Relaxed structures: Pm-3m LaSn3(100) on Fm-3m Au(100)

2 cells of LaSn3(100) on 5 of Au(100), with [01-1] along [01-3]; the film is strained by −3.9% and −3.9% in the plane and +4.4% along its normal. The learned potential PET-MAD placed the film on the substrate, for up to three pairs of terminations. DFT then relaxed up to 6 Å on each side of the interface, with the rest of the substrate held and the rest of the film rigid, and the same atoms of each slab alone.

The interface (30 Au, 6 La and 18 Sn atoms), relaxed in r2SCAN+rVV10:
54
Lattice="2.9074 5.8147 0 -5.8147 2.9074 0 0 0 40.32" pbc="T T F"
Au -1.451 1.448 7.437
Au -4.358 4.355 7.437
Au -1.451 4.355 7.437
Au 1.456 4.355 7.437
Au -1.451 7.262 7.437
Au -2.906 2.9 9.474
Au 0.001 2.9 9.474
Au -2.906 5.807 9.474
Au 0.001 5.807 9.474
Au -2.906 8.715 9.474
Au -1.447 1.457 11.542
Au -4.354 4.364 11.542
Au -1.447 4.364 11.542
Au 1.46 4.364 11.542
Au -1.447 7.271 11.542
Au -5.806 2.912 13.615
Au -2.912 2.929 13.581
Au -0.01 2.893 13.586
Au -2.873 5.829 13.582
Au 0.024 5.792 13.586
Au -1.52 1.501 15.623
Au 1.427 4.28 15.618
Au -4.291 4.428 15.628
Au -1.371 7.221 15.621
Au -1.438 4.357 15.745
Au -5.804 2.907 17.386
Au -0.26 2.706 17.853
Au -3.091 3.18 17.88
Au 0.217 5.51 17.854
Au -2.586 6.012 17.874
Sn -4.327 5.737 19.926
Sn 0.055 7.228 19.934
La -2.864 8.652 20.341
La -1.41 4.317 20.39
Sn -0.736 2.096 22.753
Sn -3.608 3.62 22.757
Sn 0.795 4.964 22.756
Sn -2.082 6.499 22.761
La -1.406 4.296 25.22
Sn -4.313 5.749 25.22
Sn 0.048 7.203 25.22
La -2.86 8.657 25.22
Sn -0.679 2.115 27.716
Sn -3.587 3.569 27.716
Sn 0.774 5.023 27.716
Sn -2.133 6.476 27.716
La -1.404 4.298 30.073
La -2.857 8.659 30.073
Sn -4.307 5.753 30.845
Sn 0.054 7.207 30.845
Sn -0.677 2.13 32.978
Sn -3.583 3.58 32.978
Sn 0.778 5.034 32.978
Sn -2.131 6.491 32.978

The strained slab of Pm-3m LaSn3(100) alone (6 La and 18 Sn atoms), relaxed in r2SCAN+rVV10:
24
Lattice="2.9074 5.8147 0 -5.8147 2.9074 0 0 0 25.6" pbc="T T F"
Sn -4.307 5.729 6.296
Sn 0.054 7.183 6.296
La -1.399 4.276 6.534
La -2.853 8.637 6.534
Sn -0.667 2.098 8.863
Sn -3.577 3.551 8.863
Sn 0.784 5.005 8.863
Sn -2.12 6.459 8.863
La -1.394 4.277 11.319
Sn -4.302 5.731 11.319
Sn 0.059 7.184 11.319
La -2.848 8.638 11.319
Sn -0.667 2.096 13.815
Sn -3.575 3.55 13.815
Sn 0.786 5.004 13.815
Sn -2.121 6.457 13.815
La -1.392 4.279 16.173
La -2.846 8.64 16.173
Sn -4.295 5.734 16.944
Sn 0.066 7.188 16.944
Sn -0.665 2.111 19.077
Sn -3.571 3.562 19.077
Sn 0.79 5.015 19.077
Sn -2.119 6.472 19.077

The interface (30 Au, 6 La and 18 Sn atoms), relaxed in r2SCAN+rVV10:
54
Lattice="2.9074 5.8147 0 -5.8147 2.9074 0 0 0 38.4" pbc="T T F"
Au -1.451 1.448 6.732
Au -4.358 4.355 6.732
Au -1.451 4.355 6.732
Au 1.456 4.355 6.732
Au -1.451 7.262 6.732
Au -2.906 2.9 8.769
Au 0.001 2.9 8.769
Au -2.906 5.807 8.769
Au 0.001 5.807 8.769
Au -2.906 8.715 8.769
Au -1.447 1.457 10.837
Au -4.354 4.364 10.837
Au -1.447 4.364 10.837
Au 1.46 4.364 10.837
Au -1.447 7.271 10.837
Au -5.809 2.908 12.893
Au -2.911 2.902 12.884
Au 0.015 2.904 12.884
Au -2.9 5.813 12.884
Au 0.008 5.814 12.875
Au -1.442 1.446 14.927
Au -1.455 4.348 14.902
Au 1.486 4.34 14.945
Au -4.356 4.346 14.972
Au -1.468 7.281 14.956
Au -0.004 5.794 16.894
Au -2.9 2.883 17.022
Au 0.024 2.898 17.003
Au -2.868 5.781 17.065
Au 2.866 5.828 17.144
Sn -4.267 4.283 19.125
Sn -1.395 2.712 19.368
Sn -2.769 7.16 19.432
Sn 0.164 5.624 19.525
La 0.842 3.406 21.935
La -3.52 2.029 21.95
Sn -2.036 4.917 22.119
Sn -0.638 0.518 22.199
Sn -1.339 2.72 24.46
Sn -4.247 4.174 24.46
Sn 0.114 5.627 24.46
Sn -2.793 7.081 24.46
Sn -0.613 0.539 26.956
La -3.52 1.993 26.956
La 0.841 3.447 26.956
Sn -2.066 4.9 26.956
Sn -1.344 2.725 29.371
Sn -4.246 4.179 29.369
Sn 0.115 5.633 29.369
Sn -2.798 7.086 29.371
Sn -0.627 0.535 31.738
La -3.534 1.992 31.734
La 0.827 3.446 31.734
Sn -2.081 4.896 31.738

The strained slab of Pm-3m LaSn3(100) alone (6 La and 18 Sn atoms), relaxed in r2SCAN+rVV10:
24
Lattice="2.9074 5.8147 0 -5.8147 2.9074 0 0 0 25.6" pbc="T T F"
Sn -1.343 2.7 6.554
Sn -4.251 4.157 6.553
Sn 0.11 5.611 6.553
Sn -2.797 7.061 6.554
Sn -0.617 0.517 8.77
Sn -2.071 4.878 8.77
La -3.525 1.97 9.442
La 0.836 3.424 9.442
Sn -1.344 2.696 11.788
Sn -4.252 4.15 11.788
Sn 0.109 5.603 11.788
Sn -2.798 7.057 11.788
Sn -0.618 0.515 14.285
La -3.525 1.969 14.285
La 0.836 3.423 14.285
Sn -2.071 4.877 14.285
Sn -1.349 2.701 16.699
Sn -4.251 4.155 16.698
Sn 0.11 5.609 16.698
Sn -2.803 7.062 16.699
Sn -0.632 0.511 19.067
La -3.539 1.968 19.063
La 0.822 3.422 19.063
Sn -2.086 4.872 19.067
